Relaxed structures: Pmn21 Ag3PS4(110) on P63mc GaN(10-10)

1 cell of Ag3PS4(110) on 4 of GaN(10-10), with [001] along [1-210]; the film is strained by +1.6% and −1.9% in the plane and −0.1% along its normal. The learned potential PET-MAD placed the film on the substrate, for up to three pairs of terminations. DFT then relaxed up to 6 Å on each side of the interface, with the rest of the substrate held and the rest of the film rigid, and the same atoms of each slab alone.

The interface (30 Ag, 56 Ga, 56 N, 10 P and 40 S atoms), relaxed in r2SCAN+rVV10:
192
Lattice="6.3647 0 0 0 10.3655 0 0 0 57.6" pbc="T T F"
N 0.001 3.224 7.097
N 3.183 3.224 7.097
N 0.001 8.407 7.097
N 3.183 8.407 7.097
Ga 3.181 5.015 7.361
Ga 6.364 5.015 7.361
Ga 3.181 10.198 7.361
Ga 6.364 10.198 7.361
Ga 1.593 2.605 7.901
Ga 4.775 2.605 7.901
Ga 1.593 7.788 7.901
Ga 4.775 7.788 7.901
N 1.591 0.658 7.976
N 4.773 0.658 7.976
N 1.591 5.841 7.976
N 4.773 5.841 7.976
N 1.592 3.223 9.822
N 4.774 3.223 9.822
N 1.592 8.406 9.822
N 4.774 8.406 9.822
Ga 1.59 5.163 9.876
Ga 4.773 5.163 9.876
Ga 1.59 10.346 9.876
Ga 4.773 10.346 9.876
N 3.181 0.646 10.739
N 6.363 0.646 10.739
Ga 0.001 2.606 10.729
Ga 3.184 2.606 10.729
N 3.181 5.829 10.739
N 6.363 5.829 10.739
Ga 0.001 7.788 10.729
Ga 3.184 7.788 10.729
Ga 0 0 12.578
Ga 3.182 0 12.578
N 0 3.23 12.578
N 3.182 3.23 12.578
Ga 0 5.183 12.578
Ga 3.182 5.183 12.578
N 0 8.413 12.578
N 3.182 8.413 12.578
N 1.591 0.639 13.497
N 4.774 0.639 13.497
Ga 1.591 2.591 13.497
Ga 4.774 2.591 13.497
N 1.591 5.822 13.497
N 4.774 5.822 13.497
Ga 1.591 7.774 13.497
Ga 4.774 7.774 13.497
Ga 1.591 0 15.334
Ga 4.774 0 15.334
N 1.591 3.23 15.334
N 4.774 3.23 15.334
Ga 1.591 5.183 15.334
Ga 4.774 5.183 15.334
N 1.591 8.413 15.334
N 4.774 8.413 15.334
N 0 0.639 16.253
N 3.182 0.639 16.253
Ga 0 2.591 16.253
Ga 3.182 2.591 16.253
N 0 5.822 16.253
N 3.182 5.822 16.253
Ga 0 7.774 16.253
Ga 3.182 7.774 16.253
Ga 0 0 18.09
Ga 3.182 0 18.09
N 0 3.23 18.09
N 3.182 3.23 18.09
Ga 0 5.183 18.09
Ga 3.182 5.183 18.09
N 0 8.413 18.09
N 3.182 8.413 18.09
N 1.591 0.639 19.009
N 4.774 0.639 19.009
Ga 1.591 2.591 19.009
Ga 4.774 2.591 19.009
N 1.591 5.822 19.009
N 4.774 5.822 19.009
Ga 1.591 7.774 19.009
Ga 4.774 7.774 19.009
Ga 1.59 0.007 20.829
N 4.77 3.244 20.84
N 1.59 8.418 20.845
Ga 4.771 10.361 20.835
N 1.586 3.231 20.859
Ga 1.591 5.186 20.855
Ga 4.773 5.201 20.86
N 4.773 8.407 20.862
N 3.179 0.645 21.717
N 6.363 0.648 21.713
Ga 3.193 2.592 21.741
Ga 6.345 2.593 21.744
N 0.009 5.813 21.767
N 3.174 5.815 21.765
Ga 0.012 7.752 21.752
Ga 3.169 7.752 21.752
Ga 0.02 0.002 23.553
Ga 3.158 0.001 23.562
N 3.225 3.271 23.609
N 6.305 3.271 23.628
N 0.04 8.426 23.611
N 3.142 8.426 23.614
Ga 3.218 5.234 23.671
Ga 6.335 5.239 23.674
N 1.588 0.737 24.342
Ga 1.588 2.593 24.272
N 4.775 0.565 24.36
Ga 4.774 7.732 24.36
Ga 4.763 2.478 24.487
N 1.6 5.824 24.536
N 4.775 5.908 24.474
Ga 1.594 7.715 24.525
Ag 4.713 9.853 26.244
Ag 1.518 4.753 26.391
Ag 1.443 1.189 26.537
S 1.201 8.92 26.647
S 4.349 2.075 26.79
S 4.615 5.093 27.859
S 1.009 3.091 28.059
P 5.265 3.267 28.186
S 4.207 8.649 28.27
P 2.14 8.45 28.432
S 1.72 6.516 28.851
Ag 5.685 6.657 29.519
S 1.32 9.807 29.775
Ag 2.399 1.706 29.932
S 4.83 2.367 30.001
Ag 5.062 10.154 30.158
Ag 1.877 5.999 31.308
Ag 5.564 4.239 31.645
S 1.591 3.53 31.666
S 4.486 6.459 31.676
Ag 2.348 9.777 32.114
S 4.78 9.659 32.67
S 1.064 7.678 32.997
P 5.39 7.715 33.031
P 2.205 3.008 33.565
S 4.245 3.04 33.593
S 1.592 1.063 33.921
Ag 5.532 0.939 34.489
S 1.307 4.266 34.922
Ag 2.381 6.487 34.942
S 4.774 7.191 34.928
Ag 5.099 4.69 35.317
Ag 1.915 0.34 36.337
S 4.486 0.773 36.747
S 1.591 8.209 36.737
Ag 5.564 8.918 36.716
Ag 2.348 4.09 37.185
S 4.78 3.972 37.741
S 1.064 1.991 38.068
P 5.39 2.029 38.102
P 2.205 7.687 38.636
S 4.245 7.719 38.664
S 1.592 5.742 38.992
Ag 5.532 5.618 39.56
Ag 2.381 0.801 40.014
S 4.774 1.504 39.999
S 1.307 8.944 39.993
Ag 5.099 9.368 40.388
Ag 1.915 5.019 41.408
S 1.591 2.522 41.808
Ag 5.564 3.231 41.787
S 4.486 5.451 41.818
Ag 2.348 8.769 42.256
S 4.78 8.65 42.812
S 1.064 6.67 43.139
P 5.39 6.707 43.173
P 2.205 2 43.707
S 4.245 2.032 43.735
S 1.592 0.056 44.063
Ag 5.532 10.296 44.631
S 1.307 3.257 45.064
Ag 2.381 5.479 45.085
S 4.774 6.183 45.07
Ag 5.099 3.682 45.459
Ag 1.788 9.56 46.503
S 4.419 9.899 46.806
Ag 5.6 7.695 47.044
S 1.677 7.078 47.103
Ag 1.893 3.333 47.472
S 4.403 2.753 47.702
S 0.865 1.019 48.056
P 5.182 0.902 48.159
Ag 5.775 4.543 48.619
P 2.313 6.576 49.032
S 4.369 6.571 49.126
S 1.684 4.693 49.525
Ag 2.255 9.962 49.522
Ag 5.736 8.597 49.917
S 4.577 0.424 50.051
S 1.632 7.798 50.525

The strained slab of Pmn21 Ag3PS4(110) alone (30 Ag, 10 P and 40 S atoms), relaxed in r2SCAN+rVV10:
80
Lattice="6.3647 0 0 0 10.3655 0 0 0 38.4" pbc="T T F"
S 4.789 1.946 7.064
S 1.433 9.316 7.497
Ag 2.509 1.185 7.663
Ag 5.499 10.157 8.049
S 4.833 5.072 8.074
S 1.161 3.204 8.401
P 5.46 3.183 8.55
Ag 2.55 5.196 8.972
P 2.037 8.873 9.396
S 4.084 8.735 9.495
S 1.242 7.035 9.898
Ag 5.1 6.423 10.117
Ag 2.397 2.191 10.476
S 4.871 2.642 10.486
S 1.303 10.271 10.738
Ag 5.068 0.144 11.058
Ag 1.915 6.038 12.13
S 1.58 3.582 12.497
Ag 5.553 4.291 12.476
S 4.476 6.512 12.507
Ag 2.338 9.829 12.945
S 4.769 9.711 13.501
S 1.053 7.73 13.829
P 5.379 7.768 13.862
P 2.195 3.061 14.396
S 4.234 3.092 14.425
S 1.581 1.116 14.752
Ag 5.521 0.991 15.32
S 1.297 4.318 15.753
Ag 2.37 6.54 15.774
S 4.764 7.243 15.759
Ag 5.088 4.742 16.148
Ag 1.904 0.393 17.169
Ag 5.553 8.97 17.547
S 4.476 0.825 17.578
S 1.58 8.261 17.568
Ag 2.338 4.142 18.016
S 4.769 4.024 18.573
S 1.053 2.044 18.9
P 5.379 2.081 18.933
P 2.195 7.74 19.467
S 4.234 7.771 19.496
S 1.581 5.795 19.823
Ag 5.521 5.67 20.391
Ag 2.37 0.853 20.845
S 4.764 1.556 20.83
S 1.297 8.997 20.824
Ag 5.088 9.421 21.219
Ag 1.904 5.071 22.24
S 1.58 2.574 22.64
Ag 5.553 3.283 22.618
S 4.476 5.504 22.649
Ag 2.338 8.821 23.087
S 4.769 8.703 23.644
S 1.053 6.722 23.971
P 5.379 6.76 24.004
P 2.195 2.053 24.538
S 4.234 2.084 24.567
S 1.581 0.108 24.894
Ag 5.521 10.349 25.462
S 1.297 3.31 25.895
Ag 2.37 5.532 25.916
S 4.764 6.235 25.901
Ag 5.088 3.734 26.29
Ag 1.777 9.613 27.334
S 4.409 9.952 27.637
S 1.666 7.13 27.935
Ag 5.59 7.748 27.875
Ag 1.882 3.385 28.303
S 4.393 2.805 28.533
S 0.854 1.072 28.887
P 5.172 0.955 28.99
Ag 5.765 4.596 29.45
P 2.302 6.629 29.863
S 4.358 6.624 29.957
S 1.673 4.746 30.356
Ag 2.244 10.014 30.354
Ag 5.725 8.649 30.748
S 4.567 0.476 30.882
S 1.621 7.85 31.356
